Relaxed structures: amorphous Sb44Ge16Si10S30

A learned potential made each cell by melting and quenching, and DFT then relaxed it at 0 K.

A cell of the glass, with its volume free (16 Ge, 30 S, 44 Sb and 10 Si atoms), relaxed in r2SCAN+rVV10:
100
Lattice="14.2139 0 0 0 14.2139 0 0 0 14.2139" pbc="T T T"
S 9.692 6.735 0.147
Sb 4.934 3.058 0.344
Sb 13.013 7.692 0.332
Ge 10.501 2.078 0.526
Ge 7.477 12.348 0.609
Sb 2.069 2.985 0.722
S 6.736 8.617 0.85
S 0.614 10.514 0.768
Si 9.377 4.85 1.097
Sb 8.475 0.438 1.596
Sb 4.983 12.975 1.613
Si 8.37 7.492 1.653
S 11.148 3.908 1.812
S 0.594 7.15 1.932
Sb 12.991 14.159 1.867
Ge 7.574 10.351 2.148
Sb 1.615 13.292 2.244
Si 1.154 9.149 2.348
S 3.347 9.23 2.288
S 7.988 5.579 2.582
S 4.08 5.735 2.674
Sb 11.839 11.657 2.717
S 9.295 9.008 2.825
Sb 2.394 1.614 3.304
Sb 5.25 1.016 3.382
Sb 9.317 12.776 3.537
Si 4.04 7.675 3.589
S 0.992 4.568 3.911
S 0.343 9.883 4.142
Ge 6.097 10.341 4.218
S 5.975 8.069 4.335
Si 2.904 5.289 4.412
Sb 9.675 2.367 4.638
Sb 13.039 13.034 5.007
Ge 13.275 8.02 5.07
S 2.745 7.271 5.233
Sb 3.746 11.246 5.19
Ge 10.576 14.149 5.465
S 3.999 3.962 5.669
S 11.452 9.471 5.674
Sb 14.066 1.683 5.849
S 7.611 10.943 5.81
Sb 4.538 13.919 5.879
S 10.438 4.235 6.113
Sb 0.195 4.572 6.292
S 8.548 7.522 6.412
Sb 7.529 1.725 6.514
Ge 1.982 0.256 6.805
S 13.26 11.695 7.034
S 0.346 8.235 7.134
Si 10.335 8.486 7.132
Si 7.693 9.331 7.182
Ge 2.584 4.118 7.471
Sb 9.061 13.667 7.618
Ge 9.254 3.356 7.83
Ge 4.517 10.808 7.767
Ge 0.948 12.479 7.994
S 5.803 8.93 8.076
S 11.428 6.979 8.206
Ge 12.919 1.372 8.292
Sb 6.01 5.399 8.341
S 9.343 9.903 8.433
Ge 10.51 1.436 8.645
Si 13.215 8.058 8.697
Sb 3.166 1.595 8.802
Sb 3.345 6.291 8.902
S 5.722 12.36 8.887
Sb 2.228 10.304 9.053
Sb 13.959 3.6 9.294
S 12.783 9.998 9.543
Sb 6.188 3.019 9.943
Sb 13.914 13.789 9.992
Sb 7.743 6.808 10.13
Sb 11.117 12.634 10.17
Ge 4.241 13.531 10.159
S 0.114 7.037 10.279
Sb 8.796 4.167 10.357
S 11.992 4.455 10.532
Sb 1.359 1.936 11.058
Sb 10.013 0.835 11.197
Sb 2.636 4.853 11.317
Si 12.76 6.192 11.495
Sb 2.548 11.829 11.474
Sb 4.443 8.136 11.568
Si 12.516 9.55 11.631
Sb 6.249 0.089 11.757
S 11.298 7.749 11.756
Ge 5.081 4.176 12.094
Sb 7.089 11.59 12.255
Sb 6.463 6.436 12.645
Sb 12.26 1.723 12.703
Sb 10.971 11.373 12.719
Sb 0.69 9.13 12.832
Sb 4.527 10.532 13.119
Sb 13.178 13.289 13.35
S 13.418 5.523 13.387
Sb 2.704 6.842 13.392
Sb 1.935 0.289 13.791
Ge 4.648 0.5 13.828
S 8.697 3.383 13.932

A cell of the glass, with its volume free (16 Ge, 30 S, 44 Sb and 10 Si atoms), relaxed in r2SCAN+rVV10:
100
Lattice="14.2324 0 0 0 14.2324 0 0 0 14.2324" pbc="T T T"
Sb 3.619 3.118 0.095
Si 13.31 12.876 0.216
S 12.207 0.45 0.396
S 8.944 11.605 0.372
Sb 3.872 5.919 0.592
S 1.126 9.569 0.565
S 12.899 5.284 0.715
Sb 4.677 13.595 1.043
Sb 8.883 0.873 1.136
S 12.306 11.229 1.105
Ge 10.997 4.215 1.329
S 0.949 12.888 1.265
S 0.593 2.279 1.728
Si 0.094 10.964 1.761
S 6.68 9.404 1.962
Si 13 1.286 2.236
Si 8.052 10.963 2.215
Sb 4.328 1.787 2.526
Sb 7.085 5.244 2.482
Sb 9.808 6.217 2.662
Sb 7.146 2.403 2.864
Ge 13.467 5.679 2.91
S 0.863 7.278 2.855
S 11.535 2.68 2.979
S 7.258 12.59 3.435
Ge 0.537 3.658 3.552
S 2.73 4.399 3.633
S 9.573 10.325 3.587
S 13.227 14.084 3.717
S 13.982 10.575 3.804
S 3.293 10.947 3.794
Si 2.107 6.333 4.271
Ge 1.254 0.311 4.385
S 3.977 7.41 4.406
Si 8.89 12.015 4.689
Sb 11.549 5.501 4.938
Si 1.471 11.138 4.928
S 10.345 13.537 4.935
Si 3.602 9.358 5.21
Sb 6.22 5.019 5.316
Sb 14.003 2.275 5.702
S 11.855 7.845 5.714
Sb 7.834 2.709 5.969
S 1.015 6.027 6.077
S 1.138 12.832 6.098
S 1.748 9.451 6.24
S 5.291 9.822 6.42
Sb 7.838 6.989 6.699
S 8.48 11.664 6.769
Sb 4.032 0.877 6.965
Sb 1.834 3.793 6.979
Si 10.054 13.11 6.996
Sb 9.521 4.724 7.244
Ge 5.997 2.449 7.937
Ge 12.167 7.615 7.94
S 9.756 0.73 8.013
Sb 5.118 12.699 8.205
S 11.603 12.329 8.258
Sb 4.585 4.729 8.368
Sb 12.372 5.067 8.612
S 13.023 1.341 8.723
Sb 4.393 9.18 8.7
Sb 1.931 7.21 8.99
Sb 9.916 8.6 9.054
Sb 14.06 9.166 9.06
Sb 2.626 11.506 9.068
Si 11.409 0.026 9.218
Ge 0.749 4.826 9.244
Ge 2.848 1.569 9.331
Sb 6.615 6.461 9.314
Sb 0.585 0.273 10.127
Sb 7.188 1.543 10.149
Sb 7.006 9.705 10.142
Sb 8.467 4.469 10.25
Sb 4.713 0.034 10.552
Ge 3.768 3.484 10.68
Ge 9.852 6.697 10.941
S 7.607 11.946 11.086
S 11.003 14.188 11.273
Sb 12.213 5.617 11.365
Ge 1.494 4.089 11.507
Sb 10.762 10.045 11.487
Sb 11.422 2.548 11.563
Sb 2.898 7.887 11.63
Sb 13.218 8.475 11.715
Sb 3.277 11.224 11.892
Sb 5.228 6.336 12.218
Sb 0.067 1.997 12.396
S 13.679 12.388 12.435
Ge 6.729 8.561 12.523
Sb 5.933 2.642 12.576
Ge 0.745 10.449 12.661
Sb 3.003 13.947 12.898
Sb 7.888 4.614 13.223
Sb 9.325 8.088 13.173
Sb 1.36 6.147 13.284
Ge 7.112 12.099 13.278
Ge 9.853 2.881 13.803
Ge 6.74 0.296 13.874
Sb 5.366 10.183 14.158

A cell of the glass, with its volume free (16 Ge, 30 S, 44 Sb and 10 Si atoms), relaxed in r2SCAN+rVV10:
100
Lattice="14.2099 0 0 0 14.2099 0 0 0 14.2099" pbc="T T T"
Sb 2.639 14.089 0.042
Sb 8.91 6.653 0.189
Sb 13.172 0.505 0.298
Ge 1.97 9.925 0.284
Sb 10.716 13.216 0.38
Ge 3.711 2.523 0.735
Ge 4.239 10.646 0.976
Sb 8.876 9.37 1.221
Sb 12.074 9.46 1.238
Sb 11.756 2.633 1.7
Sb 5.89 8.841 2.007
Sb 1.328 2.708 2.086
Sb 9.118 1.694 2.178
Sb 0.584 5.539 2.255
Sb 3.127 6.934 2.29
Sb 4.75 4.542 2.359
Sb 0.653 9.268 2.449
Sb 3.821 12.85 2.384
Sb 7.358 5.651 2.803
Sb 11.567 12.362 2.989
Sb 13.973 13.993 2.958
Sb 11.304 5.316 3.346
S 10.261 7.662 3.6
Sb 1.46 11.801 3.689
Ge 8.967 3.798 3.892
Ge 12.842 2.278 4.265
Sb 9.684 14.083 4.351
Sb 5.967 1.597 4.605
Ge 4.28 3.682 4.792
Sb 1.736 2.69 4.914
Sb 0.949 5.479 5.121
Sb 6.946 7.357 5.089
S 5.95 11.276 5.437
S 11.244 1.28 5.585
S 9.772 10.439 5.606
Ge 10.635 8.327 5.699
S 12.928 8.637 5.746
S 3.193 8.982 5.712
Sb 12.517 4.622 5.781
S 4.304 0.3 5.984
Ge 5.142 5.641 6.066
Sb 8.142 2.61 6.253
S 12.84 12.224 6.404
Sb 9.19 6.237 6.606
Si 4.705 10.067 6.72
Si 5.313 12.834 6.77
Si 12.963 10.206 7.15
Ge 3.728 7.315 7.247
Si 9.902 10.895 7.668
S 1.495 13.964 7.703
S 6.854 13.869 7.827
Sb 6.469 4.328 7.918
S 5.59 8.542 7.904
S 4.058 11.656 8.017
Si 14.16 12.536 8.083
S 10.047 12.984 8.057
S 0.605 10.47 8.18
S 2.396 3.085 8.436
S 13.204 1.99 8.534
S 11.43 9.765 8.616
S 8.058 10.472 8.67
Si 1.082 1.532 8.894
Si 8.146 12.575 8.905
Sb 10.467 4.153 8.978
Ge 4.714 2.402 9.095
S 12.15 5.907 9.246
Sb 8.3 6.115 9.37
Ge 2.388 6.902 9.375
S 12.988 12.827 9.845
Si 13.073 0.71 10.248
S 7.671 2.031 10.213
S 4.433 6.162 10.225
S 4.735 0.058 10.604
Sb 14.066 5.157 10.68
Sb 3.185 9.188 10.78
Sb 2.002 11.823 10.917
S 0.855 1.104 11.001
S 8.002 12.882 11.017
Ge 4.437 4.025 11.084
Si 6.739 0.368 11.212
S 11.317 0.92 11.392
Ge 10.995 3.2 11.458
Sb 6.022 9.235 11.532
Sb 13.769 7.842 11.818
Sb 10.251 7.389 11.92
Si 7.602 2.804 12.225
S 6.389 4.51 12.281
Ge 3.993 12.861 12.291
S 12.771 4.006 12.499
Sb 9.216 9.939 12.602
Ge 2.001 8.116 12.875
Sb 2.537 4.054 13.003
Sb 11.864 11.061 13.047
S 9.44 3.376 13.115
S 6.844 1.054 13.224
Sb 5.952 11.457 13.346
Sb 0.694 12.003 13.484
Sb 5.98 7.391 13.76
Ge 3.408 6.418 13.886
Sb 12.271 6.892 14.098

A cell of the glass, with its volume free (16 Ge, 30 S, 44 Sb and 10 Si atoms), relaxed in r2SCAN+rVV10:
100
Lattice="14.2769 0 0 0 14.2769 0 0 0 14.2769" pbc="T T T"
S 3.12 1.946 0.095
S 10.949 6.176 0.111
S 3.1 11.331 0.063
Sb 11.715 13.36 0.207
S 8.214 8.66 0.327
Sb 11.745 1.924 0.75
S 7.189 5.369 0.696
Ge 6.188 9.881 0.651
S 1.936 8.394 0.817
S 1 4.365 1.632
Si 7.676 7.172 1.692
Si 2.241 10.291 1.703
S 0.74 0.748 1.829
Si 1.966 2.446 1.788
Ge 5.602 4.279 1.947
Si 11.05 6.712 2.162
S 12.077 8.561 2.221
Ge 8.615 0.151 2.293
Sb 5.953 14.264 2.39
S 0.578 11.281 2.594
Sb 9.199 2.782 2.669
S 6.011 7.983 2.808
S 12.274 5.205 3.083
S 9.181 6.674 3.182
Ge 6.602 2.445 3.272
Sb 13.316 1.783 3.373
S 3.537 10.251 3.41
Sb 8.25 10.902 3.51
Si 1.798 4.642 3.606
Ge 4.982 6.08 3.617
Sb 10.341 12.832 3.552
S 3.01 2.873 3.651
S 2.745 6.53 3.794
Si 2.036 11.569 4.158
S 2.792 13.535 4.339
Si 13.189 5.945 4.867
S 14.068 7.867 4.881
Sb 13.298 13.609 4.993
Sb 10.454 2.605 5.224
S 0.405 4.43 5.239
Sb 6.217 12.144 5.179
Ge 9.792 0.08 5.709
Sb 8.85 9.007 5.657
Sb 11.442 10.214 5.81
Sb 6.096 2.39 5.904
S 1.296 11.092 6.098
Sb 5.697 6.305 6.25
Sb 8.29 4.122 6.453
S 11.843 6.036 6.51
Sb 1.614 13.532 6.523
Sb 4.01 8.678 6.657
Ge 12.8 8.112 6.791
Sb 7.377 14.228 6.772
Sb 3.555 4.513 7.024
Ge 7.297 10.609 7.092
S 4.304 12.793 7.409
Sb 11.851 14.232 7.419
Sb 1.95 6.896 7.576
Ge 11.471 11.65 8.052
Sb 5.865 9.075 8.794
Sb 8.92 11.571 8.967
Sb 9.048 7.35 9.142
Ge 13.629 8.264 9.177
Si 3.841 12.271 9.325
Sb 8.342 3.565 9.377
Sb 0.349 4.406 9.353
S 1.719 11.812 9.397
Ge 4.271 4.274 9.544
S 0.433 0.691 9.707
Sb 5.865 2.182 9.895
Sb 13.016 10.8 10.07
S 5.053 10.843 10.328
Sb 11.653 6.995 10.519
Sb 1.441 7.062 10.466
Sb 7.484 13.541 10.461
Sb 9.748 1.051 10.586
Si 1.662 13.52 10.683
S 3.747 13.91 10.742
Sb 12.214 4.018 10.795
Sb 4.959 6.518 10.761
Sb 8.506 9.539 10.918
Sb 2.314 3.306 11.113
Sb 7.776 5.761 11.168
Ge 11.118 9.511 11.418
Sb 11.571 13.324 11.633
Ge 13.653 0.649 11.742
S 1.958 9.428 11.694
S 0.886 13.463 12.645
Ge 6.285 2.102 12.668
Sb 3.186 5.502 12.854
Sb 8.978 2.273 13.1
Sb 13.725 2.976 13.08
Sb 7.505 12.333 13.132
S 5.034 8.629 13.327
Si 3.029 9.356 13.456
S 11.405 9.97 13.584
Sb 5.335 14.079 13.795
Ge 4.666 3.597 14.006
Sb 12.686 7.987 14.172
Ge 9.159 14.098 14.22

A cell of the glass, with its volume free (16 Ge, 30 S, 44 Sb and 10 Si atoms), relaxed in r2SCAN+rVV10:
100
Lattice="14.1932 0 0 0 14.1932 0 0 0 14.1932" pbc="T T T"
S 0.264 7.405 0.089
S 12.669 1.926 0.809
Sb 5.65 9.366 0.885
Sb 6.999 6.784 0.962
S 3.413 6.485 1.109
S 1.096 3.976 1.335
Sb 2.683 1.116 1.367
S 11.941 5.26 1.484
Sb 3.555 12.498 1.527
Ge 8.54 3.867 1.743
Si 13.312 3.644 1.917
Sb 11.719 11.244 1.945
Sb 8.873 10.579 2.006
Sb 0.845 11.558 2.169
Sb 9.492 1.329 2.279
S 6.257 3.83 2.294
Ge 7.016 0.391 2.434
Sb 9.11 7.753 2.632
Ge 1.659 5.886 2.691
S 13.939 0.58 3.307
Sb 12.405 8.769 3.289
Sb 6.721 12.182 3.539
Sb 1.169 9.096 3.646
S 12.871 3.74 4.006
Sb 11.001 13.159 4.036
Sb 5.932 2.239 4.134
S 3.329 4.837 4.088
Ge 4.463 8.358 4.099
Sb 9.429 4.968 4.304
Sb 4.047 13.324 4.322
Sb 7.257 8.377 4.729
Si 13.757 1.972 4.807
Sb 8.731 2.139 4.929
Sb 0.735 12.691 4.887
Sb 6.728 5.544 5.197
Sb 3.971 10.716 5.42
Ge 8.682 12.45 5.38
Ge 11.621 9.687 5.659
S 1.379 2.406 5.879
Si 2.837 5.803 5.874
S 0.759 6.321 6.001
Ge 9.092 10.021 6.05
S 4.123 7.461 6.252
Sb 12.39 12.172 6.287
Sb 1.372 10.144 6.352
S 12.54 1.538 6.555
Ge 7.734 0.235 6.71
Sb 10.038 5.207 7.441
S 12.52 8.423 7.351
Sb 4.365 14.185 7.481
Si 0.071 2.348 7.56
Ge 7.471 5.776 7.74
Sb 5.473 11.533 7.717
S 2.987 4.729 7.77
Sb 1.618 13.391 7.946
Si 1.024 5.604 8.004
Ge 10.69 7.665 8.385
S 13.699 4.181 8.532
Sb 6.626 8.192 8.586
Sb 9.611 0.791 8.666
Sb 9.013 9.715 8.698
S 0.835 1.218 9.166
Sb 6.682 3.757 9.3
Sb 3.622 10.025 9.299
S 0.9 7.115 9.452
Sb 9.475 3.455 9.835
Sb 5.112 0.451 10.247
S 11.727 12.729 10.217
Sb 1.665 11.844 10.311
Ge 2.978 6.669 10.481
S 11.175 6.892 10.476
Sb 7.865 13.683 10.465
Ge 5.474 10.922 11.148
Ge 6.352 7.567 11.193
S 13.41 9.496 11.213
Sb 3.648 2.692 11.404
S 12.319 1.58 11.497
Si 12.224 11.199 11.624
Sb 6.03 5.01 11.811
Si 11.595 8.503 11.776
S 10.355 10.218 12.025
Sb 3.682 12.875 12.016
Si 11.76 13.832 12.087
S 2.153 5.139 12.21
S 2.682 8.386 12.345
S 13.011 4.665 12.419
Sb 8.379 6.695 12.634
Ge 4.907 9.035 12.559
Ge 8.399 0.784 12.747
Sb 1.854 0.812 12.802
Sb 9.038 3.456 13.011
S 13.124 12.487 13.087
Ge 11.714 2.963 13.222
S 10.139 13.632 13.448
Si 2.183 6.672 13.632
S 11.371 7.698 13.739
Si 12.802 6.11 13.938
Sb 6.147 0.065 14.098
Sb 4.829 2.603 14.148
S 7.605 10.575 14.091

A cell of the glass, with its volume free (16 Ge, 30 S, 44 Sb and 10 Si atoms), relaxed in r2SCAN+rVV10:
100
Lattice="14.1584 0 0 0 14.1584 0 0 0 14.1584" pbc="T T T"
Sb 10.446 12.68 0.057
S 10.729 5.799 0.824
S 8.13 8.184 0.977
Sb 12.407 0.456 1.21
Si 8.654 6.129 1.157
S 4.631 6.71 1.168
Sb 3.536 2.849 1.526
Sb 0.758 3.495 1.596
S 3.403 13.323 1.67
Si 5.419 12.667 1.784
S 5.764 10.55 1.874
Sb 0.824 6.239 2.349
Sb 6.958 1.681 2.783
Ge 2.267 10.258 2.757
Sb 5.016 4.921 2.881
Si 10.706 5.541 2.978
S 0.655 11.987 3.08
S 8.577 5.518 3.212
Sb 9.77 1.118 3.354
S 9.542 12.811 3.395
S 11.857 3.85 3.531
S 6.364 13.555 3.466
Sb 3.451 0.837 3.591
S 11.776 10.407 3.893
Si 5.513 10.167 3.972
S 0.743 8.807 4.084
Sb 0.733 1.41 4.223
S 11.572 7.064 4.155
Ge 13.261 5.55 4.302
S 5.912 8.067 4.283
Si 13.866 10.612 4.35
Sb 2.805 5.781 4.457
S 3.661 10.898 4.617
Si 10.949 12.125 4.841
S 12.316 13.752 5.128
S 7.085 10.856 5.261
Sb 8.328 1.03 5.898
Sb 2.326 3.33 5.892
Sb 6.69 3.373 5.975
Si 6.905 8.86 6.06
S 8.812 7.959 6.318
S 1.201 0.143 6.408
S 14.14 10.973 6.449
Sb 3.451 7.761 6.589
Si 13.687 13.037 6.634
Sb 13.898 4.563 6.741
S 10.152 11.557 6.729
Sb 4.817 1.377 7.017
Sb 10.576 1.973 7.477
Sb 10.947 5.244 7.522
Sb 4.179 5.305 7.82
S 5.776 8.72 7.815
Sb 6.255 13.077 7.988
Ge 10.646 13.395 8.008
Sb 0.845 6.877 8.09
Sb 3.836 11.5 8.085
Ge 8.833 6.692 8.228
Sb 7.03 4.51 8.616
S 12.885 13.115 8.605
Sb 11.971 9.013 9.328
Sb 13.015 2.288 9.481
Ge 8.919 2.637 9.514
Sb 1.846 2.446 9.63
Sb 2.105 13.263 9.632
Sb 4.878 2.454 9.677
Ge 2.285 5.208 9.662
Ge 11.708 4.603 9.977
Ge 9.457 8.402 9.961
Sb 7.817 10.608 10.128
Ge 9.471 12.781 10.085
Ge 5.814 0.08 10.363
Sb 2.161 8.96 10.403
Sb 4.627 10.463 10.642
Sb 13.213 6.772 10.731
Ge 8.203 0.579 10.818
Ge 0.878 11.236 10.918
S 9.846 3.952 11.14
Ge 12.658 10.743 11.256
Ge 12.45 0.815 11.614
Ge 11.282 12.774 11.688
Sb 3.937 13.034 11.87
Ge 2.499 5.671 12.137
S 9.637 7.508 12.06
S 6.101 7.617 12.298
Sb 2.337 1.913 12.49
S 4.562 4.625 12.461
S 7.973 10.518 12.644
Sb 0.459 4.033 12.951
Si 7.977 8.429 13.003
Sb 2.279 8.144 13.188
Sb 0.272 0.056 13.299
Sb 9.068 0.969 13.327
Sb 11.497 2.515 13.474
Si 5.683 5.998 13.628
Sb 13.682 7.446 13.623
Sb 1.285 11.485 13.574
Sb 12.849 10.231 13.892
Sb 6.316 1.394 14.104
S 7.447 4.833 14.097
S 6.458 13.088 14.128
